Relaxed surfaces of Nb4HfTiO8N4 (Pc)

Miller indices refer to the conventional cell with roughly a = 14.9 Å, b = 5.0 Å, c = 5.2 Å, beta = 99.7°. A slab's termination, or an adsorbate's site, needn't be the most stable one. Unless it was free, the lattice is the bulk crystal's, which may come from another functional.

A (100) slab (2 Hf, 8 N, 8 Nb, 16 O and 2 Ti atoms), relaxed in r2SCAN with the first 16 atoms held:
36
Lattice="5.0465 0 0 0 5.2136 0 0 0 29.1386" pbc="T T F"
O 2.161 0.922 11.815
O 2.885 3.529 11.815
O 4.686 1.866 12.408
O 0.361 4.473 12.408
Nb 1.021 0.991 13.563
Nb 4.026 3.598 13.563
N 2.496 2.185 14.3
N 2.551 4.792 14.3
N 0.017 2.371 14.836
N 5.029 4.978 14.836
Nb 3.55 0.951 15.597
Nb 1.496 3.558 15.597
O 2.235 0.034 16.74
O 2.811 2.64 16.74
O 4.676 1.042 17.322
O 0.371 3.648 17.322
O 0.128 0.386 7.566
O 4.918 2.992 7.566
Nb 0.89 1.896 8.703
Nb 4.157 4.503 8.703
N 2.548 0.446 9.314
N 2.499 3.053 9.314
N 5.022 0.6 10.045
N 0.024 3.207 10.045
Nb 3.504 1.805 10.676
Nb 1.542 4.412 10.676
Hf 1.012 0.086 18.421
Hf 4.035 2.692 18.421
O 2.73 1.108 19.317
O 2.317 3.715 19.317
O 0.266 1.675 19.765
O 4.78 4.282 19.765
Ti 1.836 2.088 20.681
Ti 3.21 4.695 20.681
O 2.215 0.689 21.713
O 2.831 3.296 21.713

A (010) slab (6 Hf, 24 N, 24 Nb, 48 O and 6 Ti atoms), relaxed in r2SCAN:
108
Lattice="5.2136 0 0 -2.5245 14.7214 0 0 0 30.1047" pbc="T T F"
N 4.617 2.344 7.64
O 1.616 4.667 7.747
N 2.864 12.116 7.696
O 3.767 7.418 7.781
O 0.405 9.809 7.954
O -0.256 14.631 7.965
Nb 3.558 1.267 8.749
Nb 0.52 3.461 8.733
Hf 2.677 6.03 8.797
Ti -0.327 8.36 8.835
Nb 1.666 11.063 8.783
Nb -1.335 13.277 8.795
O 1.007 7.141 9.324
O 2.149 14.408 9.343
O 4.292 4.752 9.439
N 2.097 2.399 9.612
O 2.285 9.47 9.708
N 0.284 12.2 9.727
N 4.697 2.273 10.218
N 2.894 12.026 10.246
O 3.816 7.203 10.266
O 1.702 4.903 10.404
O -0.547 9.585 10.507
O -0.727 14.584 10.583
Nb 3.385 3.558 11.095
Nb 1.68 13.349 11.107
Hf 0.273 6.21 11.243
Ti 2.958 8.651 11.181
Nb 0.98 1.382 11.317
Nb -0.81 11.31 11.43
O 4.444 0.341 11.998
O 3.771 5.232 12.051
O 1.686 7.535 12.068
N 2.169 2.67 12.333
O 2.844 10.172 12.296
N 0.473 12.541 12.422
N -2.137 12.66 12.621
N -0.48 2.82 12.66
O -0.96 7.69 12.755
O 1.011 5.248 12.945
O 0.174 10.162 12.959
O 1.717 0.385 13.062
Nb 3.471 1.497 13.601
Hf 2.729 6.351 13.552
Nb 1.788 11.339 13.597
Nb 0.837 3.528 13.992
Nb -0.861 13.377 14.013
Ti 0.042 8.621 14.092
O 1.066 14.429 14.537
O 2.716 4.623 14.665
O 1.798 9.559 14.667
O 1.205 7.222 14.874
N 2.117 2.218 14.987
N 0.401 12.063 15.027
N 4.724 2.218 15.118
N 3.007 12.063 15.077
O 3.811 7.222 15.231
O 0.109 4.623 15.44
O -0.809 9.559 15.438
O -1.54 14.429 15.567
Ti 2.649 8.621 16.013
Nb 3.444 3.528 16.113
Nb 1.746 13.377 16.092
Nb 0.864 1.497 16.504
Nb -0.819 11.339 16.508
Hf 0.122 6.351 16.552
O 4.324 0.385 17.042
O 2.781 10.162 17.145
O 3.618 5.248 17.16
N 2.127 2.82 17.445
O 1.647 7.69 17.35
N 0.47 12.66 17.484
N -2.134 12.541 17.683
N -0.437 2.67 17.772
O 0.238 10.172 17.808
O -0.921 7.535 18.037
O 1.837 0.341 18.107
O 1.165 5.232 18.054
Nb 1.796 11.31 18.674
Nb 3.586 1.382 18.788
Hf 2.88 6.21 18.861
Ti 0.352 8.651 18.924
Nb 0.778 3.558 19.01
Nb -0.926 13.349 18.997
O 1.879 14.584 19.522
O 2.06 9.585 19.597
O 4.309 4.903 19.701
O 1.21 7.203 19.839
N 2.09 2.273 19.887
N 0.287 12.026 19.859
O -0.322 9.47 20.397
N 2.891 12.2 20.378
N 4.704 2.399 20.493
O 1.686 4.752 20.666
O 3.614 7.141 20.78
O -0.458 14.408 20.762
Hf 0.07 6.03 21.308
Ti 2.28 8.36 21.269
Nb -0.94 11.063 21.322
Nb 1.271 13.277 21.31
Nb 0.952 1.267 21.356
Nb 3.127 3.461 21.372
O 2.35 14.631 22.139
O 3.012 9.809 22.151
O 1.16 7.418 22.324
O 4.223 4.667 22.358
N 0.257 12.116 22.409
N 2.01 2.344 22.465

A (100) slab (2 Hf, 8 N, 8 Nb, 16 O and 2 Ti atoms), relaxed in r2SCAN with the first 16 atoms held:
36
Lattice="5.0465 0 0 0 5.2136 0 0 0 29.1288" pbc="T T F"
O 2.235 2.558 11.832
O 2.811 5.165 11.832
O 0.371 0.959 12.414
O 4.676 3.566 12.414
Hf 4.003 0.017 13.53
Hf 1.043 2.623 13.53
O 2.374 1.087 14.406
O 2.672 3.694 14.406
O 4.811 1.566 14.848
O 0.236 4.173 14.848
Ti 3.489 2.602 15.776
Ti 1.557 5.209 15.776
O 2.152 1.737 16.731
O 2.894 4.344 16.731
O 0.362 0.112 17.314
O 4.684 2.718 17.314
O 0.134 2.079 7.562
O 4.913 4.686 7.562
Nb 4.156 0.988 8.698
Nb 0.891 3.594 8.698
N 2.554 2.138 9.312
N 2.493 4.745 9.312
N 5.033 2.299 10.042
N 0.013 4.906 10.042
Nb 1.533 0.886 10.671
Nb 3.513 3.493 10.671
Nb 0.976 1.826 18.458
Nb 4.07 4.433 18.458
N 2.549 0.42 19.089
N 2.498 3.027 19.089
N 5.023 0.578 19.821
N 0.023 3.185 19.821
Nb 3.412 1.731 20.431
Nb 1.635 4.338 20.431
O 2.398 0.632 21.569
O 2.649 3.239 21.569

A (31-1) slab (8 Hf, 32 N, 32 Nb, 64 O and 8 Ti atoms), relaxed in r2SCAN with the first 61 atoms held:
144
Lattice="7.2559 0 0 2.1685 17.3187 0 0 0 26.65" pbc="T T F"
N 3.483 5.494 11.112
O 3.071 11.924 11.13
N 2.511 17.038 11.107
Nb 5.562 4.806 11.401
Hf 1.396 10.542 11.402
Nb 4.59 16.35 11.393
O 7.151 3.622 11.683
Nb 1.599 4.988 11.695
O 3.056 9.403 11.683
Hf 4.72 10.707 11.668
Ti 6.935 13.368 11.7
O 6.188 15.171 11.689
Nb 7.874 16.537 11.695
Nb 0.641 1.704 11.842
O 5.502 8.788 11.796
O 2.343 3.046 11.878
Nb 3.774 7.478 11.851
O 8.6 14.593 11.864
Nb 3.927 1.89 12.142
Nb 7.076 7.656 12.137
Ti 2.896 13.592 12.061
N 6.009 1.177 12.442
O 5.272 12.701 12.384
N 1.893 6.956 12.453
N 2.247 0.657 12.62
N 5.394 6.428 12.62
O 8.288 12.295 12.568
O 4.719 3.727 12.977
O 7.776 9.525 12.986
O 3.734 15.267 12.951
O 1.267 4.85 13.664
O 4.414 10.639 13.677
O 7.557 16.4 13.672
O 3.112 13.137 13.927
N 0.588 2.153 14.017
N 3.742 7.924 14.015
N 4.088 1.63 14.189
N 7.229 7.404 14.194
O 6.817 13.834 14.213
Nb 6.168 0.941 14.475
Nb 2.052 6.716 14.483
Hf 5.142 12.452 14.484
Nb 2.196 1.128 14.777
O 3.642 5.532 14.765
Nb 5.345 6.898 14.777
O 6.802 11.313 14.766
Hf 8.466 12.617 14.751
Ti 3.425 15.278 14.782
O 2.678 17.08 14.771
Nb 4.387 3.614 14.924
Nb 7.52 9.388 14.933
O 1.992 10.698 14.879
O 5.091 16.503 14.946
O 6.089 4.956 14.961
Ti 6.642 15.502 15.143
Nb 7.673 3.8 15.225
Nb 3.566 9.566 15.219
N 2.499 3.087 15.524
N 5.639 8.866 15.535
O 9.018 14.611 15.466
O 4.778 14.205 15.65
O 4.033 6.874 7.523
O 7.394 12.745 7.528
O 0.983 1.165 7.59
O 2.979 9.672 7.725
N 7.092 3.756 7.89
N 3.472 3.957 7.874
N 6.159 15.298 7.885
N 2.537 15.536 7.866
O 6.551 9.961 8.034
O 3.537 1.583 8.329
Nb 1.646 2.893 8.336
O 6.608 7.445 8.268
Hf 4.793 8.577 8.319
Nb 7.975 14.499 8.321
O 2.597 13.161 8.449
O 4.919 12.62 8.54
Nb 5.091 3.064 8.614
O 1.684 6.856 8.573
Hf 8.216 8.821 8.575
Nb 4.112 14.577 8.624
O 5.858 1.137 8.661
Ti 3.184 11.338 8.746
Ti 6.584 11.773 8.799
Nb 7.288 5.56 8.852
Nb 3.385 5.717 8.91
Nb 6.324 17.11 8.871
Nb 2.45 17.287 8.943
O 1.452 10.827 9.321
N 5.383 5.042 9.358
N 4.43 16.551 9.369
N 1.644 4.52 9.575
O 4.495 10.315 9.581
N 7.967 16.091 9.578
O 1.09 1.846 9.922
O 4.106 7.619 9.902
O 7.317 13.437 9.868
O 4.789 2.914 10.526
O 7.927 8.712 10.516
O 3.844 14.439 10.549
O 6.632 11.308 10.829
N 4.082 0.241 10.912
N 7.227 6.017 10.892
N 6.003 2.579 15.686
N 1.899 8.34 15.692
O 7.455 17.19 16.038
O 1.184 5.678 16.088
O 4.221 11.485 16.1
O 1.757 0.995 16.684
O 4.937 6.725 16.699
O 8.19 12.507 16.751
O 6.902 14.938 16.933
N 4.302 4.08 17.023
N 7.481 9.813 17.056
N 0.582 3.556 17.241
N 3.748 9.307 17.23
O 3.325 15.709 17.371
Nb 2.608 2.859 17.664
Nb 5.902 3.096 17.741
Nb 5.748 8.644 17.681
Hf 8.888 14.345 17.703
Hf 4.993 14.557 17.721
Nb 1.836 8.826 17.771
Ti 7.137 17.136 17.926
O 4.26 1.741 18.037
Nb 0.891 5.52 18.012
O 7.406 7.452 18.046
Nb 4.021 11.254 18.03
O 5.697 12.65 18.063
O 3.344 13.235 18.133
Ti 0.915 0.265 18.185
O 6.589 1.228 18.166
O 2.479 6.943 18.249
Nb 4.301 5.765 18.289
Nb 7.431 11.543 18.294
O 5.613 16.341 18.583
N 2.492 4.558 18.744
N 6.147 4.842 18.71
N 2.099 10.572 18.728
O 8.521 16.169 18.679
N 5.628 10.319 18.771
O 4.976 7.394 19.05
O 1.813 1.536 19.054
O 8.054 13.116 19.141

A (311) slab (8 Hf, 32 N, 32 Nb, 64 O and 8 Ti atoms), relaxed in r2SCAN with the first 60 atoms held:
144
Lattice="7.2559 0 0 1.4597 19.3993 0 0 0 25.5165" pbc="T T F"
O 7.244 0.702 10.73
O 2.905 7.146 10.743
O 5.726 13.612 10.769
N 0.685 4.524 10.902
N 3.589 10.982 10.911
O 6.731 17.506 10.863
Nb 2.573 5.256 11.223
Nb 5.47 11.714 11.227
Nb 0.844 2.515 11.291
Nb 3.748 8.974 11.295
Hf 6.601 15.429 11.26
Ti 8.395 18.36 11.293
Nb 5.859 5.026 11.491
Nb 1.516 11.495 11.482
Hf 2.67 15.225 11.498
Nb 4.128 2.283 11.56
Nb 7.041 8.749 11.558
Ti 4.355 18.083 11.616
O 4.572 16.166 11.745
N 6.021 2.996 11.861
N 1.669 9.457 11.864
O 3.811 0.357 12.027
O 6.709 6.83 12.021
O 2.364 13.289 12.04
N 2.52 3.318 12.308
N 5.438 9.785 12.306
O 4.275 5.626 12.513
O 7.198 12.162 12.459
O 8.277 16.105 12.496
O 2.804 18.574 12.51
O 1.828 5.987 13.003
O 4.752 12.455 13.011
O 7.647 18.915 13.008
N 0.67 1.837 13.212
N 3.58 8.302 13.21
O 6.238 14.846 13.283
O 6.652 4.784 13.494
O 2.216 11.251 13.521
O 5.194 17.74 13.481
O 3.222 15.145 13.615
N 4.431 2.163 13.654
N 7.335 8.621 13.663
Nb 4.59 0.153 14.042
Nb 6.319 2.894 13.975
Nb 7.494 6.613 14.047
Nb 1.96 9.353 13.978
Hf 3.092 13.067 14.012
Ti 4.885 15.998 14.045
Nb 2.349 2.664 14.243
Nb 5.262 9.133 14.234
Hf 6.416 12.863 14.25
Nb 3.531 6.387 14.309
Nb 2.078 19.321 14.312
Ti 8.101 15.722 14.367
O 1.062 13.805 14.497
N 2.511 0.634 14.612
N 5.415 7.096 14.615
O 3.199 4.468 14.772
O 6.11 10.928 14.791
O 1.76 17.395 14.779
O 5.971 4.366 7.525
O 1.617 10.797 7.549
O 4.601 17.327 7.497
N 3.435 13.19 7.744
N 0.522 6.695 7.767
O 4.806 0.389 7.854
O 3.489 3.091 7.936
O 6.373 9.46 7.92
O 1.966 15.956 7.893
O 1.742 0.433 7.998
N 4.218 6.84 8.045
N 7.156 13.304 8.049
Ti 3.264 1.413 8.521
Nb 4.404 4.886 8.511
Nb 6.154 7.733 8.496
Nb 7.34 11.387 8.525
Nb 1.811 14.216 8.488
Hf 2.98 17.86 8.482
Nb 2.199 7.265 8.75
Nb 5.076 13.741 8.734
Hf 6.127 17.638 8.705
Nb 7.491 4.788 8.769
Nb 3.169 11.194 8.8
O 8.142 18.488 8.834
Ti 6.349 1.03 8.926
O 7.294 2.694 9.092
N 2.259 5.315 9.106
O 3.027 9.198 9.142
N 5.167 11.777 9.09
O 5.956 15.649 9.179
N 6.035 5.727 9.616
N 1.714 12.2 9.611
O 7.8 8.022 9.818
O 3.496 14.574 9.75
O 4.593 18.447 9.766
O 4.876 1.558 9.87
O 2.427 1.887 10.27
O 5.346 8.347 10.275
O 8.281 14.831 10.272
N 4.196 4.228 10.468
N 7.105 10.707 10.463
O 2.53 17.256 10.505
N 6.247 0.91 15.071
N 1.903 7.377 15.072
O 3.673 9.773 15.243
O 0.756 3.26 15.258
O 4.747 13.716 15.267
O 6.545 16.206 15.257
O 5.551 3.589 15.708
O 1.197 10.026 15.736
O 4.119 16.526 15.712
N 7.296 5.87 15.911
N 5.849 18.826 15.926
O 2.731 12.424 15.981
O 1.622 15.413 16.301
O 3.07 2.4 16.388
N 3.85 6.274 16.409
O 7.02 12.798 16.429
N 2.401 19.261 16.421
O 5.882 8.858 16.514
Nb 2.928 0.459 16.71
Nb 5.836 6.85 16.74
Ti 1.474 13.6 16.684
Nb 3.895 4.363 16.793
Hf 6.786 10.714 16.795
Nb 2.399 17.335 16.813
Nb 6.015 0.272 17.023
Nb 7.18 3.904 17.045
Nb 1.684 6.729 17.037
Hf 2.735 10.268 17.072
Ti 4.41 13.328 17.112
Nb 5.631 16.809 17.051
N 1.878 4.756 17.497
O 4.753 11.527 17.478
N 7.719 17.733 17.496
O 6.959 2.126 17.584
O 5.428 15.04 17.613
O 2.61 8.394 17.651
N 5.569 4.872 17.792
N 4.094 17.791 17.814
O 4.467 0.818 17.992
O 7.353 7.231 18.002
O 1.12 11.03 17.99
O 2.869 13.795 17.958
